Relaxed crystal structures

CdAlSbTe (Pmn21), relaxed in r2SCAN+rVV10:
{"group": "Pmn2_1", "cell": {"a": 4.445, "b": 18.058, "c": 6.309}, "sites": [["Al", "2a", 0, 0.0575, -0.0113], ["Al", "2a", 0, 0.824, 0], ["Cd", "2a", 0, 0.296, 0.0037], ["Cd", "2a", 0, 0.5672, 0.0305], ["Sb", "2a", 0, 0.1754, 0.735], ["Sb", "2a", 0, 0.9388, 0.7322], ["Te", "2a", 0, 0.4349, 0.7968], ["Te", "2a", 0, 0.6979, 0.7827]]}
